Relaxed point defects in BiAsO4 (I41/a)

Each is one defect in a periodic cell, named by the atoms that it adds and removes. Nearby atoms may have rearranged, and its site needn't be the most stable one. Unless it was free, the lattice is the bulk crystal's, which may come from another functional.

One O vacancy (As10Bi10O39, charge +2), loosely relaxed in r2SCAN:
59
Lattice="7.6436 2.5479 -5.8506 -2.5479 7.6436 -5.8506 7.6436 2.5479 5.8506" pbc="T T T"
O 6.91 10.167 -9.328
O 5.761 7.659 -8.224
Bi 7.636 6.349 -7.324
As 5.092 8.939 -7.302
O 6.357 4.556 -6.434
O 3.85 8.224 -6.366
O 8.949 8.199 -6.374
O 6.388 9.618 -6.429
O 8.964 5.606 -5.328
O 3.836 5.71 -5.269
O 1.236 7.108 -5.296
O 6.412 7.058 -5.299
O 8.966 10.706 -5.334
O 11.464 12.13 -5.278
Bi 7.746 8.845 -4.488
Bi 7.646 3.837 -4.398
Bi 2.584 3.89 -4.386
As 10.2 6.333 -4.398
As -0.017 6.369 -4.392
As 5.13 6.401 -4.376
As 10.156 11.476 -4.396
Bi 2.608 8.922 -4.328
Bi 12.543 9.011 -4.199
O 4.339 2.538 -3.491
O 0.723 5.129 -3.483
O 5.793 5.124 -3.457
O 10.937 5.109 -3.461
O 9.408 7.587 -3.509
O 4.47 7.721 -3.496
O 10.795 10.245 -3.4
O 1.752 2.504 -2.387
O 6.895 2.53 -2.37
O 3.237 5.081 -2.372
O 8.427 5.07 -2.391
O 1.881 7.614 -2.379
O 11.971 7.63 -2.353
O 8.174 10.158 -2.402
O 6.868 7.512 -2.319
As 2.47 1.259 -1.47
Bi 4.988 3.689 -1.542
Bi 10.256 3.786 -1.502
As 2.564 6.349 -1.459
As 7.793 6.37 -1.524
As 12.755 6.365 -1.49
Bi 10.159 9.009 -1.352
Bi 5.09 8.827 -1.297
O 3.795 1.948 -0.626
O 3.851 7.033 -0.56
O 8.981 7.083 -0.555
O 1.239 0.549 -0.52
O 11.548 5.616 -0.544
O 6.675 5.513 -0.404
O 6.478 3.055 0.511
O 3.809 4.522 0.567
O 6.375 8.153 0.561
O 9.018 4.443 0.651
As 7.363 4.428 0.884
O 6.832 5.202 2.276
O 5.891 2.583 3.452

One Bi vacancy (As10Bi9O40, charge -3), loosely relaxed in r2SCAN:
59
Lattice="7.6436 2.5479 -5.8506 -2.5479 7.6436 -5.8506 7.6436 2.5479 5.8506" pbc="T T T"
O 6.935 10.09 -9.217
O 5.798 7.594 -8.165
As 5.085 8.878 -7.301
Bi 7.64 6.228 -7.152
O 6.28 4.561 -6.446
O 3.845 8.134 -6.365
O 8.917 8.243 -6.408
O 6.321 9.619 -6.374
O 9.02 5.663 -5.421
O 11.364 12.17 -5.423
O 3.844 5.632 -5.28
O 1.249 7.1 -5.276
O 6.36 7.068 -5.284
O 8.897 10.751 -5.271
Bi 2.515 3.824 -4.394
As 5.106 6.352 -4.354
As 10.178 6.356 -4.435
Bi 2.579 8.908 -4.395
Bi 7.649 8.947 -4.395
As 10.205 11.477 -4.437
As -0.015 6.382 -4.35
O 4.392 2.536 -3.504
O 0.711 5.073 -3.518
O 10.895 5.103 -3.503
O 9.458 7.619 -3.51
O 4.385 7.66 -3.518
O 5.828 10.23 -3.477
O 10.926 10.215 -3.511
O 5.8 5.191 -3.369
O 1.845 2.497 -2.412
O 3.22 5.095 -2.383
O 1.875 7.642 -2.384
O 11.957 7.618 -2.425
O 8.424 10.211 -2.422
O 6.904 2.461 -2.341
O 8.384 5.183 -2.34
O 6.942 7.691 -2.315
Bi 5.236 3.816 -1.639
Bi 10.053 3.821 -1.636
As 2.588 1.261 -1.488
As 2.547 6.368 -1.47
As 12.7 6.378 -1.488
Bi 10.193 8.918 -1.469
As 7.655 6.408 -1.449
Bi 5.097 9.057 -1.299
O 1.36 0.535 -0.597
O 3.872 1.973 -0.621
O 11.415 5.665 -0.625
O 3.819 7.04 -0.554
O 6.417 5.665 -0.528
O 8.896 7.15 -0.513
O 6.408 3.087 0.538
O 8.876 4.554 0.538
O 3.842 4.532 0.581
O 6.38 8.212 0.564
As 7.642 3.82 1.455
Bi 5.086 6.338 1.457
O 6.909 5.054 2.373
O 5.799 2.595 3.437

One As vacancy (As9Bi10O40, charge -5), loosely relaxed in r2SCAN:
59
Lattice="7.6436 2.5479 -5.8506 -2.5479 7.6436 -5.8506 7.6436 2.5479 5.8506" pbc="T T T"
O 6.909 10.193 -9.401
O 5.799 7.76 -8.229
Bi 7.595 6.407 -7.478
As 5.066 8.976 -7.291
O 6.387 4.559 -6.409
O 3.83 8.19 -6.423
O 8.948 8.194 -6.413
O 6.326 9.667 -6.391
O 3.851 5.643 -5.382
O 1.247 7.093 -5.38
O 6.264 7.134 -5.306
O 9.02 10.705 -5.326
O 8.92 5.631 -5.23
O 11.467 12.198 -5.228
Bi 2.483 3.611 -4.414
Bi 7.643 3.819 -4.391
As 5.053 6.333 -4.41
As 0.044 6.403 -4.41
As 10.161 6.409 -4.368
Bi 7.433 8.977 -4.368
Bi 2.614 9.125 -4.412
As 10.223 11.422 -4.368
O 5.831 5.09 -3.55
O 4.328 2.44 -3.471
O 0.759 5.197 -3.454
O 10.96 5.2 -3.469
O 4.335 7.533 -3.451
O 9.47 7.614 -3.399
O 5.842 9.871 -3.367
O 10.913 10.219 -3.396
O 1.793 2.5 -2.392
O 6.906 2.565 -2.371
O 3.268 5.122 -2.365
O 8.382 5.077 -2.369
O 6.94 7.525 -2.377
O 1.826 7.607 -2.373
O 12.015 7.636 -2.356
O 8.362 10.196 -2.357
Bi 5.145 8.875 -1.628
As 2.489 1.246 -1.487
As 2.546 6.366 -1.467
As 12.797 6.398 -1.486
Bi 10.191 8.917 -1.465
As 7.673 6.31 -1.439
Bi 5.059 3.775 -1.303
Bi 10.231 3.868 -1.303
O 1.254 0.536 -0.561
O 3.705 1.978 -0.551
O 11.581 5.664 -0.55
O 3.786 7.089 -0.561
O 8.911 7.094 -0.571
O 6.415 5.617 -0.538
O 6.064 3.057 0.42
O 9.227 4.576 0.427
O 3.725 4.576 0.529
O 6.479 8.151 0.542
Bi 5.303 6.311 1.484
O 6.885 5.409 2.492
O 5.847 2.591 3.464

One As vacancy (As9Bi10O40, charge -4, atomic moments summing to 0.9 μB), loosely relaxed in r2SCAN:
59
Lattice="7.6436 2.5479 -5.8506 -2.5479 7.6436 -5.8506 7.6436 2.5479 5.8506" pbc="T T T"
O 6.909 10.186 -9.396
O 5.802 7.759 -8.232
Bi 7.587 6.4 -7.473
As 5.069 8.973 -7.292
O 6.386 4.558 -6.416
O 3.829 8.198 -6.42
O 8.948 8.196 -6.41
O 6.326 9.672 -6.385
O 3.847 5.639 -5.37
O 1.236 7.095 -5.384
O 6.273 7.131 -5.301
O 9.031 10.704 -5.328
O 8.927 5.633 -5.238
O 11.467 12.198 -5.237
Bi 2.489 3.627 -4.401
Bi 7.647 3.823 -4.393
As 5.059 6.332 -4.407
As 0.035 6.397 -4.414
As 10.165 6.406 -4.367
Bi 7.455 8.964 -4.378
Bi 2.596 9.099 -4.403
As 10.224 11.434 -4.366
O 4.332 2.458 -3.466
O 5.828 5.089 -3.536
O 0.77 5.202 -3.453
O 10.963 5.194 -3.471
O 4.329 7.526 -3.445
O 9.469 7.612 -3.402
O 5.825 9.868 -3.397
O 10.921 10.223 -3.404
O 1.779 2.499 -2.402
O 6.905 2.572 -2.36
O 8.38 5.078 -2.36
O 6.931 7.536 -2.371
O 1.847 7.612 -2.36
O 12.023 7.638 -2.358
O 8.357 10.201 -2.367
O 3.272 5.086 -2.341
Bi 5.14 8.89 -1.638
As 2.49 1.25 -1.493
As 2.548 6.362 -1.459
As 12.789 6.394 -1.483
Bi 10.192 8.914 -1.464
As 7.667 6.315 -1.441
Bi 5.07 3.773 -1.302
Bi 10.226 3.869 -1.303
O 1.249 0.536 -0.576
O 3.709 1.99 -0.562
O 3.828 7.073 -0.582
O 8.907 7.083 -0.561
O 6.406 5.609 -0.54
O 11.573 5.662 -0.547
O 6.056 3.075 0.44
O 3.729 4.588 0.53
O 9.235 4.564 0.471
O 6.463 8.147 0.538
Bi 5.281 6.32 1.47
O 6.889 5.423 2.452
O 5.846 2.589 3.461

One interstitial O atom (As10Bi10O41, charge -2), loosely relaxed in r2SCAN:
61
Lattice="7.6436 2.5479 -5.8506 -2.5479 7.6436 -5.8506 7.6436 2.5479 5.8506" pbc="T T T"
O 6.952 10.085 -9.4
O 5.802 7.685 -8.27
Bi 7.683 6.288 -7.411
As 5.116 8.912 -7.299
O 6.61 4.543 -6.517
O 3.858 8.168 -6.417
O 8.997 8.222 -6.398
O 6.379 9.594 -6.387
O 8.934 5.643 -5.356
O 9.005 10.869 -5.369
O 3.951 5.61 -5.307
O 1.369 7.082 -5.304
O 6.393 7.103 -5.295
O 11.955 11.627 -4.948
Bi 2.735 3.689 -4.501
Bi 7.567 3.744 -4.508
As 0.106 6.318 -4.435
As 10.207 6.308 -4.442
As 5.168 6.368 -4.367
Bi 2.561 8.854 -4.4
Bi 7.754 8.951 -4.418
As 10.272 11.546 -4.404
O 10.909 5.013 -3.578
O 0.833 5.071 -3.528
O 9.501 7.529 -3.474
O 4.389 7.596 -3.478
O 10.719 10.041 -3.514
O 5.803 10.194 -3.5
O 5.872 5.136 -3.428
O 4.348 2.244 -3.162
O 1.851 7.556 -2.458
O 1.834 2.447 -2.384
O 3.289 5.039 -2.387
O 8.391 5.104 -2.38
O 6.935 7.575 -2.444
O 6.964 2.551 -2.325
O 8.302 10.065 -2.306
O 12.217 7.628 -2.205
Bi 10.174 3.85 -1.567
As 2.596 1.219 -1.467
As 2.581 6.331 -1.527
As 7.654 6.357 -1.475
Bi 10.313 8.764 -1.533
Bi 5.174 8.906 -1.482
Bi 5.121 3.809 -1.42
As 12.732 6.286 -1.172
O 11.013 5.839 -0.925
O 3.858 7.05 -0.655
O 6.404 5.623 -0.576
O 1.347 0.511 -0.523
O 3.792 1.971 -0.503
O 8.844 7.12 -0.532
O 6.578 8.105 0.44
O 8.933 4.494 0.519
O 6.406 3.091 0.555
O 3.824 4.531 0.56
O 12.825 5.665 0.602
As 7.657 3.835 1.448
Bi 5.011 6.601 1.441
O 6.966 5.108 2.322
O 5.733 2.435 3.742

One interstitial O atom (As10Bi10O41, charge -1, atomic moments summing to 0.9 μB), loosely relaxed in r2SCAN:
61
Lattice="7.6436 2.5479 -5.8506 -2.5479 7.6436 -5.8506 7.6436 2.5479 5.8506" pbc="T T T"
O 6.95 10.093 -9.368
O 5.852 7.668 -8.262
Bi 7.683 6.293 -7.348
As 5.138 8.882 -7.298
O 6.554 4.517 -6.489
O 3.866 8.151 -6.427
O 9.002 8.2 -6.383
O 6.387 9.561 -6.358
O 8.963 5.645 -5.353
O 3.885 5.639 -5.299
O 1.323 7.086 -5.296
O 6.387 7.056 -5.294
O 9.012 10.767 -5.326
O 11.785 11.949 -5.062
Bi 2.635 3.776 -4.401
Bi 7.707 3.778 -4.44
As 0.069 6.315 -4.427
As 5.147 6.334 -4.37
As 10.23 6.316 -4.43
Bi 2.564 8.856 -4.379
Bi 7.716 8.9 -4.407
As 10.265 11.476 -4.386
O 10.902 4.997 -3.586
O 0.815 5.081 -3.513
O 5.852 5.066 -3.474
O 9.524 7.54 -3.465
O 4.406 7.575 -3.465
O 10.876 10.084 -3.51
O 5.847 10.181 -3.474
O 4.433 2.328 -3.247
O 1.861 2.461 -2.375
O 3.306 5.064 -2.375
O 8.418 5.115 -2.359
O 1.86 7.562 -2.428
O 6.935 7.567 -2.415
O 7.017 2.547 -2.309
O 12.214 7.689 -2.277
O 8.371 10.12 -2.34
As 2.61 1.224 -1.459
Bi 10.173 3.785 -1.515
As 2.588 6.339 -1.487
Bi 10.273 8.836 -1.502
Bi 5.147 8.885 -1.461
Bi 5.164 3.769 -1.445
As 7.665 6.355 -1.45
As 12.738 6.321 -1.313
O 10.982 5.874 -1.093
O 6.413 5.602 -0.571
O 3.844 7.074 -0.588
O 1.36 0.511 -0.525
O 3.827 1.962 -0.52
O 8.824 7.14 -0.488
O 12.41 5.643 0.328
O 8.953 4.495 0.533
O 6.488 8.121 0.5
O 6.438 3.067 0.56
O 3.853 4.523 0.571
As 7.695 3.795 1.456
Bi 5.1 6.382 1.49
O 6.996 5.064 2.35
O 5.767 2.492 3.612

One interstitial Bi atom (As10Bi11O40, charge +5), loosely relaxed in r2SCAN:
61
Lattice="7.6436 2.5479 -5.8506 -2.5479 7.6436 -5.8506 7.6436 2.5479 5.8506" pbc="T T T"
O 6.906 10.214 -9.304
O 4.143 9.809 -8.493
O 5.957 7.563 -8.264
As 5.067 8.766 -7.417
Bi 7.782 6.262 -7.2
O 8.975 8.416 -6.786
O 6.142 9.677 -6.504
O 3.843 8.131 -6.427
O 6.356 4.6 -6.325
O 3.841 5.434 -5.39
O 1.264 7.294 -5.39
O 8.851 5.628 -5.261
O 11.537 12.186 -5.261
O 6.147 7.164 -5.187
Bi 10.196 8.906 -5.196
O 9.242 10.766 -5.127
Bi 2.555 3.635 -4.476
Bi 2.545 9.096 -4.481
Bi 7.646 3.81 -4.448
As 5 6.188 -4.4
As 0.107 6.539 -4.399
Bi 7.165 8.955 -4.272
As 9.921 6.195 -4.067
As 10.455 11.624 -4.077
O 9.324 7.777 -3.55
O 11.06 10.048 -3.552
O 5.844 5.06 -3.453
O 5.494 10.046 -3.485
O 4.334 2.586 -3.402
O 10.958 5.044 -3.4
O 1.138 5.525 -3.422
O 3.973 7.204 -3.422
O 8.606 5.472 -2.649
O 3.25 4.803 -2.502
O 1.86 7.926 -2.496
O 12.043 7.619 -2.372
O 6.792 7.717 -2.409
O 8.345 10.211 -2.378
O 1.772 2.418 -2.3
As 2.553 6.363 -2.295
As 7.683 6.513 -1.568
Bi 10.254 3.75 -1.527
Bi 5.048 3.879 -1.531
As 2.575 1.226 -1.388
As 12.717 6.409 -1.388
Bi 4.96 9.014 -1.358
Bi 10.198 8.913 -1.328
O 3.774 6.849 -0.935
O 6.612 5.595 -0.655
O 8.912 7.142 -0.579
O 1.293 0.481 -0.479
O 3.793 2.076 -0.527
O 11.504 5.554 -0.526
O 6.225 3.403 0.639
O 9.074 4.222 0.652
O 3.5 4.501 0.73
O 6.612 8.105 0.662
As 7.646 3.815 1.433
Bi 5.586 6.328 1.577
O 7.246 5.224 2.367
O 5.876 2.673 3.545

One interstitial Bi atom (As10Bi11O40, charge +3), loosely relaxed in r2SCAN:
61
Lattice="7.6436 2.5479 -5.8506 -2.5479 7.6436 -5.8506 7.6436 2.5479 5.8506" pbc="T T T"
Bi 5.097 8.843 -9.657
O 7.053 10.072 -9.469
O 5.663 7.795 -7.827
Bi 7.669 6.506 -7.41
As 5.023 9.055 -6.724
O 8.978 8.16 -6.462
O 6.351 4.622 -6.447
O 3.709 8.146 -6.179
O 6.494 9.686 -6.191
O 3.855 5.601 -5.384
O 8.88 5.795 -5.352
O 1.488 7.079 -5.374
O 8.729 10.73 -5.402
O 6.277 7.159 -5.305
Bi 7.583 4.228 -4.581
As 0.228 6.341 -4.564
Bi 2.516 3.841 -4.474
As 9.929 11.507 -4.54
As 5.017 6.405 -4.437
As 10.192 6.353 -4.376
Bi 2.494 8.921 -4.349
Bi 7.696 8.863 -4.334
O 5.792 5.151 -3.554
O 10.726 10.331 -3.568
O 4.259 2.563 -3.537
O 0.732 5.083 -3.531
O 10.801 5.056 -3.508
O 4.296 7.625 -3.481
O 9.6 7.671 -3.525
O 5.913 10.179 -3.463
O 1.745 2.522 -2.451
O 3.271 5.119 -2.461
O 8.326 5.18 -2.472
O 12.072 7.561 -2.468
O 1.824 7.635 -2.393
O 6.869 7.584 -2.418
O 8.341 10.186 -2.373
O 7.003 2.498 -2.127
Bi 4.961 3.746 -1.651
Bi 5.098 8.914 -1.602
As 2.484 1.273 -1.528
Bi 10.161 3.848 -1.509
As 12.764 6.349 -1.483
As 2.568 6.372 -1.518
As 7.62 6.377 -1.483
Bi 10.247 8.907 -1.511
O 1.246 0.592 -0.57
O 3.726 2.022 -0.623
O 6.393 5.535 -0.602
O 11.466 5.628 -0.627
O 3.824 7.022 -0.569
O 8.922 7.103 -0.638
O 6.66 8.146 0.334
O 6.646 2.87 0.417
O 13.737 4.6 0.415
O 3.884 4.352 0.508
O 8.916 4.589 0.478
Bi 5.163 5.916 1.252
As 7.775 3.739 1.398
O 6.88 4.922 2.236
O 5.853 2.575 3.442

One interstitial Bi atom (As10Bi11O40, charge +4, atomic moments summing to 0.9 μB), loosely relaxed in r2SCAN:
61
Lattice="7.6436 2.5479 -5.8506 -2.5479 7.6436 -5.8506 7.6436 2.5479 5.8506" pbc="T T T"
O 6.907 10.205 -9.305
O 5.941 7.64 -8.236
As 5.098 8.865 -7.351
Bi 7.758 6.252 -7.202
O 9.007 8.349 -6.822
O 3.858 8.149 -6.429
O 6.277 9.599 -6.377
O 6.349 4.595 -6.343
O 3.831 5.474 -5.396
O 1.276 7.249 -5.394
O 8.878 5.611 -5.262
O 11.503 12.212 -5.267
O 6.183 7.124 -5.204
Bi 10.201 8.909 -5.17
O 9.082 10.827 -5.245
Bi 2.53 3.717 -4.484
Bi 2.568 9.012 -4.483
As 5.005 6.196 -4.399
As 0.099 6.526 -4.4
Bi 7.647 3.813 -4.335
As 10.124 6.164 -4.255
As 10.253 11.657 -4.268
Bi 7.211 8.861 -4.234
O 5.843 5.067 -3.452
O 9.43 7.533 -3.456
O 5.605 10.09 -3.479
O 10.957 10.298 -3.459
O 4.353 2.648 -3.415
O 10.94 4.979 -3.414
O 1.066 5.45 -3.446
O 4.036 7.271 -3.447
O 3.298 4.859 -2.573
O 1.809 7.865 -2.568
O 6.873 2.448 -2.422
O 8.435 5.203 -2.434
O 6.803 7.639 -2.383
O 12.064 7.631 -2.398
O 8.331 10.191 -2.395
O 1.764 2.426 -2.336
As 2.558 6.364 -2.253
Bi 10.19 3.769 -1.486
Bi 5.113 3.861 -1.487
As 7.651 6.414 -1.502
As 2.558 1.223 -1.423
As 12.739 6.408 -1.425
Bi 10.195 8.914 -1.372
Bi 4.994 9.024 -1.351
O 3.75 6.922 -0.972
O 3.786 2.037 -0.551
O 11.509 5.593 -0.554
O 8.887 7.134 -0.575
O 1.304 0.488 -0.491
O 6.477 5.668 -0.53
O 6.308 3.271 0.578
O 3.653 4.439 0.613
O 8.98 4.364 0.572
O 6.562 8.148 0.646
As 7.647 3.814 1.424
Bi 5.537 6.411 1.622
O 7.145 5.183 2.374
O 5.887 2.655 3.513

One interstitial Bi atom (As10Bi11O40, charge +2, atomic moments summing to 0.9 μB), loosely relaxed in r2SCAN:
61
Lattice="7.6436 2.5479 -5.8506 -2.5479 7.6436 -5.8506 7.6436 2.5479 5.8506" pbc="T T T"
Bi 5.093 8.468 -9.763
O 7.005 10.104 -9.478
O 5.709 7.816 -7.773
Bi 7.651 6.45 -7.345
As 5.008 9.108 -6.808
O 8.891 8.214 -6.485
O 6.346 4.591 -6.396
O 6.407 9.786 -6.164
O 3.756 8.189 -6.149
O 3.885 5.616 -5.389
O 8.737 10.769 -5.41
O 11.234 12.217 -5.411
O 8.759 5.715 -5.307
O 1.541 7.08 -5.324
O 6.332 7.135 -5.284
As 0.212 6.405 -4.56
Bi 2.472 3.903 -4.45
Bi 7.567 4.048 -4.511
As 9.919 11.565 -4.538
As 10.079 6.324 -4.391
As 5.056 6.398 -4.433
Bi 7.704 8.868 -4.36
Bi 2.536 8.94 -4.348
O 4.249 2.636 -3.558
O 0.653 5.103 -3.549
O 5.785 5.131 -3.529
O 10.847 5.098 -3.524
O 4.33 7.622 -3.482
O 9.533 7.638 -3.482
O 5.924 10.161 -3.47
O 10.629 10.369 -3.534
O 3.228 5.146 -2.467
O 8.389 5.187 -2.527
O 6.902 7.596 -2.482
O 1.83 2.56 -2.399
O 12.086 7.56 -2.431
O 1.825 7.651 -2.391
O 8.307 10.15 -2.337
O 6.917 2.467 -2.207
Bi 4.951 3.777 -1.652
As 7.683 6.4 -1.553
Bi 5.145 8.891 -1.61
As 2.51 1.274 -1.498
Bi 10.185 3.858 -1.53
As 12.774 6.338 -1.455
As 2.546 6.384 -1.492
Bi 10.239 8.926 -1.501
O 6.483 5.579 -0.67
O 8.989 7.114 -0.699
O 1.234 0.623 -0.573
O 3.805 1.956 -0.621
O 11.487 5.612 -0.595
O 3.815 7.029 -0.564
O 6.738 8.245 0.213
O 3.537 4.397 0.331
O 6.587 3.001 0.465
O 8.953 4.621 0.502
Bi 5.22 5.622 1.246
As 7.817 3.753 1.416
O 7.039 4.94 2.364
O 5.871 2.575 3.464

One interstitial As atom (As11Bi10O40, charge +5), loosely relaxed in r2SCAN:
61
Lattice="7.6436 2.5479 -5.8506 -2.5479 7.6436 -5.8506 7.6436 2.5479 5.8506" pbc="T T T"
O 6.934 10.216 -9.304
O 5.815 7.573 -8.268
As 5.087 8.85 -7.379
Bi 7.716 6.251 -7.166
O 9.114 8.27 -6.57
O 6.326 9.576 -6.479
O 3.84 8.224 -6.399
O 6.339 4.577 -6.321
O 9.12 10.456 -5.361
O 3.797 5.477 -5.328
O 8.883 5.594 -5.296
O 1.316 7.234 -5.326
O 11.527 12.134 -5.265
As 10.183 8.797 -5.247
O 6.117 7.135 -5.134
As 10.206 11.483 -4.45
Bi 2.539 3.658 -4.395
Bi 7.634 3.775 -4.41
Bi 2.52 9.092 -4.424
As 4.976 6.181 -4.319
As 0.141 6.499 -4.342
Bi 7.17 8.965 -4.295
As 9.915 6.258 -4.125
O 10.919 9.92 -3.891
O 9.282 7.924 -3.816
O 4.328 2.383 -3.458
O 5.831 4.994 -3.451
O 10.961 5.117 -3.439
O 5.491 10.084 -3.431
O 1.094 5.478 -3.293
O 4.012 7.196 -3.267
O 8.618 5.585 -2.716
O 6.867 2.416 -2.469
O 3.306 4.806 -2.455
O 6.823 7.743 -2.375
O 1.821 7.85 -2.406
O 8.337 10.219 -2.357
O 1.751 2.442 -2.279
O 11.932 7.548 -2.3
As 2.574 6.324 -2.145
As 7.712 6.542 -1.554
Bi 10.211 3.733 -1.519
Bi 5.176 3.795 -1.513
As 2.567 1.24 -1.38
Bi 5.003 9.024 -1.373
As 12.69 6.368 -1.346
Bi 10.217 8.967 -1.313
O 6.649 5.577 -0.671
O 3.638 6.842 -0.681
O 8.973 7.151 -0.584
O 1.281 0.468 -0.49
O 3.779 2.066 -0.487
O 11.59 5.449 -0.376
O 6.233 3.365 0.65
O 9.028 4.259 0.673
O 3.477 4.707 0.747
O 6.655 8.09 0.674
As 7.621 3.836 1.493
Bi 5.524 6.368 1.548
O 7.159 5.212 2.424
O 5.838 2.637 3.57

One interstitial As atom (As11Bi10O40, charge +3), loosely relaxed in r2SCAN:
61
Lattice="7.6436 2.5479 -5.8506 -2.5479 7.6436 -5.8506 7.6436 2.5479 5.8506" pbc="T T T"
O 6.886 10.041 -9.465
O 5.85 7.706 -8.271
Bi 7.644 6.376 -7.345
As 5.131 8.937 -7.344
O 3.832 8.229 -6.476
O 6.367 4.514 -6.404
O 8.934 8.242 -6.404
O 6.366 9.766 -6.446
O 6.203 7.201 -5.523
O 9.028 5.567 -5.407
O 8.827 10.909 -5.353
O 3.784 5.657 -5.337
O 1.304 7.114 -5.348
O 11.551 12.038 -5.344
Bi 7.681 3.552 -4.592
Bi 7.566 9.217 -4.636
As 10.293 6.28 -4.525
As 5.045 6.442 -4.538
Bi 2.573 8.908 -4.51
As 0.157 6.298 -4.394
As 10.189 11.464 -4.43
Bi 2.677 3.867 -4.306
O 10.951 5.038 -3.558
O 4.423 7.703 -3.558
O 10.752 10.142 -3.553
O 5.872 10.381 -3.632
O 4.539 2.591 -3.544
O 5.849 5.31 -3.515
O 9.5 7.394 -3.451
O 0.893 5.138 -3.393
As 7.688 6.476 -3.357
O 1.804 2.515 -2.389
O 6.985 2.541 -2.422
O 3.33 5.159 -2.39
O 1.79 7.642 -2.442
O 11.994 7.613 -2.392
O 8.324 10.237 -2.415
O 8.213 5.327 -2.082
O 7.134 7.511 -2.001
Bi 10.322 3.917 -1.622
Bi 4.986 8.852 -1.6
As 2.517 1.269 -1.473
Bi 5.145 3.8 -1.478
As 2.52 6.381 -1.518
As 12.788 6.378 -1.526
Bi 10.152 8.959 -1.469
O 1.274 0.453 -0.582
O 3.778 2.011 -0.571
O 11.585 5.584 -0.618
As 7.659 6.379 -0.64
O 3.715 7.177 -0.601
O 6.147 5.624 -0.397
O 9.165 7.134 -0.363
O 8.542 4.895 0.44
O 6.339 3.099 0.5
O 3.853 4.563 0.5
O 6.755 7.85 0.486
As 7.494 3.923 1.435
Bi 4.982 6.357 1.532
O 6.78 5.095 2.433
O 5.89 2.577 3.402

One interstitial As atom (As11Bi10O40, charge +4, atomic moments summing to 0.9 μB), loosely relaxed in r2SCAN:
61
Lattice="7.6436 2.5479 -5.8506 -2.5479 7.6436 -5.8506 7.6436 2.5479 5.8506" pbc="T T T"
O 6.875 9.994 -9.484
O 5.844 7.677 -8.237
Bi 7.64 6.382 -7.379
As 5.151 8.932 -7.315
O 6.344 4.536 -6.422
O 3.922 8.173 -6.384
O 8.955 8.221 -6.426
O 6.385 9.76 -6.431
O 8.823 10.951 -5.353
O 11.562 11.993 -5.356
O 3.862 5.629 -5.342
O 1.332 7.104 -5.348
O 6.375 7.199 -5.34
O 8.883 5.576 -5.248
Bi 7.679 3.476 -4.575
Bi 7.598 9.278 -4.592
As 10.272 6.267 -4.511
As 5.053 6.485 -4.527
Bi 2.563 8.919 -4.48
As 0.174 6.277 -4.418
As 10.194 11.472 -4.428
Bi 2.686 3.853 -4.326
O 4.58 2.633 -3.568
O 4.395 7.711 -3.552
O 10.727 10.127 -3.565
O 5.883 10.42 -3.638
O 10.941 5.049 -3.54
O 5.971 5.397 -3.5
O 9.378 7.372 -3.476
O 0.897 5.113 -3.415
As 7.675 6.405 -3.38
O 1.784 7.634 -2.456
O 1.808 2.542 -2.378
O 6.959 2.496 -2.398
O 3.372 5.172 -2.443
O 11.944 7.593 -2.442
O 8.352 10.283 -2.393
O 8.211 5.288 -2.125
O 7.117 7.494 -2.099
Bi 10.337 3.907 -1.612
Bi 4.97 8.851 -1.606
As 2.499 1.286 -1.457
As 2.529 6.364 -1.544
As 12.776 6.391 -1.548
Bi 10.165 8.966 -1.451
Bi 5.134 3.793 -1.446
As 7.655 6.38 -0.669
O 1.262 0.462 -0.578
O 11.584 5.585 -0.635
O 3.718 7.169 -0.627
O 3.694 2.068 -0.496
O 6.133 5.636 -0.443
O 9.174 7.125 -0.425
O 8.515 4.921 0.414
O 6.785 7.835 0.43
O 6.321 3.111 0.503
O 3.793 4.586 0.502
As 7.482 3.94 1.426
Bi 4.972 6.367 1.515
O 6.766 5.111 2.423
O 5.889 2.581 3.391

O in place of one Bi atom (As10Bi9O41, charge +1, atomic moments summing to 1.7 μB), loosely relaxed in r2SCAN:
60
Lattice="7.6436 2.5479 -5.8506 -2.5479 7.6436 -5.8506 7.6436 2.5479 5.8506" pbc="T T T"
O 6.71 9.79 -8.88
O 5.877 7.422 -8.186
As 5.448 8.979 -7.597
Bi 7.728 6.222 -7.236
O 6.35 4.571 -6.503
O 8.967 8.154 -6.463
O 4.185 8.082 -6.377
O 6.41 9.65 -6.347
O 8.997 5.635 -5.425
O 3.87 5.656 -5.431
O 11.378 12.229 -5.357
O 6.468 7.016 -5.257
O 8.901 10.761 -5.287
As 4.783 7.047 -5.103
O 1.057 7.136 -5.047
As 10.14 6.363 -4.425
As 10.21 11.491 -4.408
Bi 2.617 3.902 -4.314
Bi 7.594 8.96 -4.344
As -0.116 6.27 -4.204
Bi 2.353 8.971 -4.206
O 7.308 4.69 -3.695
O 4.302 7.776 -3.666
O 4.362 2.523 -3.469
O 6.1 4.862 -3.536
O 9.427 7.635 -3.514
O 10.902 10.189 -3.524
O 5.826 10.266 -3.468
O 0.715 4.976 -3.439
O 10.746 5.097 -3.446
O 3.359 5.157 -2.459
O 1.894 2.57 -2.366
O 8.239 5.216 -2.427
O 11.9 7.589 -2.443
O 6.797 7.699 -2.352
O 8.351 10.197 -2.45
O 6.782 2.345 -2.291
O 1.825 7.655 -2.317
Bi 10.166 8.867 -1.637
As 2.546 1.231 -1.49
As 2.593 6.339 -1.498
As 12.693 6.418 -1.476
Bi 5.134 3.584 -1.351
As 7.507 6.504 -1.412
Bi 10.25 3.831 -1.28
Bi 5.034 9.119 -1.266
O 8.899 7.089 -0.65
O 1.305 0.575 -0.572
O 3.89 1.842 -0.606
O 3.808 7.061 -0.553
O 6.362 5.637 -0.533
O 11.477 5.695 -0.518
O 8.886 4.589 0.539
O 6.377 3.079 0.565
O 3.83 4.452 0.566
O 6.326 8.163 0.622
As 7.64 3.832 1.44
Bi 5.082 6.31 1.416
O 6.904 5.055 2.378
O 5.721 2.584 3.465
